Relaxed structures: Sr3NiSb2O9

In Sr3NiSb2O9, every Sb atom was replaced by As, Nb or Bi. Each began in the structure of Sr3NiSb2O9, and the atoms and the lattice relaxed within its symmetry.

Sr3NiSb2O9 (P-3m1), spin-polarized, unstable to distortion according to a learned potential, relaxed in r2SCAN (VASP):
{"group": "P-3m1", "cell": {"a": 5.629, "c": 6.945}, "sites": [["Ni", "1b", 0, 0, 0.5], ["O", "3e", 0, 0.5, 0], ["O", "6i", 0.1681, 0.3363, 0.6742], ["Sb", "2d", "1/3", "2/3", 0.8272], ["Sr", "1a", 0, 0, 0], ["Sr", "2d", "1/3", "2/3", 0.3512]]}

Sr3NiAs2O9 (P-3m1), spin-polarized, unstable to distortion according to a learned potential, relaxed in PBEsol (VASP):
{"group": "P-3m1", "cell": {"a": 5.424, "c": 6.669}, "sites": [["As", "2d", "1/3", "2/3", 0.823], ["Ni", "1b", 0, 0, 0.5], ["O", "3e", 0, 0.5, 0], ["O", "6i", 0.1723, 0.3445, 0.6781], ["Sr", "1a", 0, 0, 0], ["Sr", "2d", "1/3", "2/3", 0.3354]]}

Sr3NiNb2O9 (P-3m1), spin-polarized, unstable to distortion according to a learned potential, relaxed in PBEsol (VASP):
{"group": "P-3m1", "cell": {"a": 5.604, "c": 6.892}, "sites": [["Nb", "2d", "1/3", "2/3", 0.8187], ["Ni", "1b", 0, 0, 0.5], ["O", "3e", 0, 0.5, 0], ["O", "6i", 0.1674, 0.3348, 0.6699], ["Sr", "1a", 0, 0, 0], ["Sr", "2d", "1/3", "2/3", 0.3362]]}

Sr3NiBi2O9 (P-3m1), unstable to distortion according to a learned potential, relaxed in PBEsol (VASP):
{"group": "P-3m1", "cell": {"a": 5.76, "c": 7.141}, "sites": [["Bi", "2d", "1/3", "2/3", 0.8169], ["Ni", "1b", 0, 0, 0.5], ["O", "3e", 0, 0.5, 0], ["O", "6i", 0.1564, 0.3128, 0.6542], ["Sr", "1a", 0, 0, 0], ["Sr", "2d", "1/3", "2/3", 0.3473]]}

Sr3NiAs2O9 (P-3m1), held on the lattice of Sr3NiSb2O9, spin-polarized, relaxed in r2SCAN (VASP):
{"group": "P-3m1", "cell": {"a": 5.629, "c": 6.945}, "sites": [["As", "2d", "1/3", "2/3", 0.8169], ["Ni", "1b", 0, 0, 0.5], ["O", "3e", 0, 0.5, 0], ["O", "6i", 0.1758, 0.3516, 0.6832], ["Sr", "1a", 0, 0, 0], ["Sr", "2d", "1/3", "2/3", 0.3204]]}

Sr3NiAs2O9 (P-3m1), held on the lattice of Sr3NiSb2O9, spin-polarized, relaxed in PBEsol (VASP):
{"group": "P-3m1", "cell": {"a": 5.619, "c": 6.936}, "sites": [["As", "2d", "1/3", "2/3", 0.8183], ["Ni", "1b", 0, 0, 0.5], ["O", "3e", 0, 0.5, 0], ["O", "6i", 0.1737, 0.3473, 0.6808], ["Sr", "1a", 0, 0, 0], ["Sr", "2d", "1/3", "2/3", 0.3228]]}
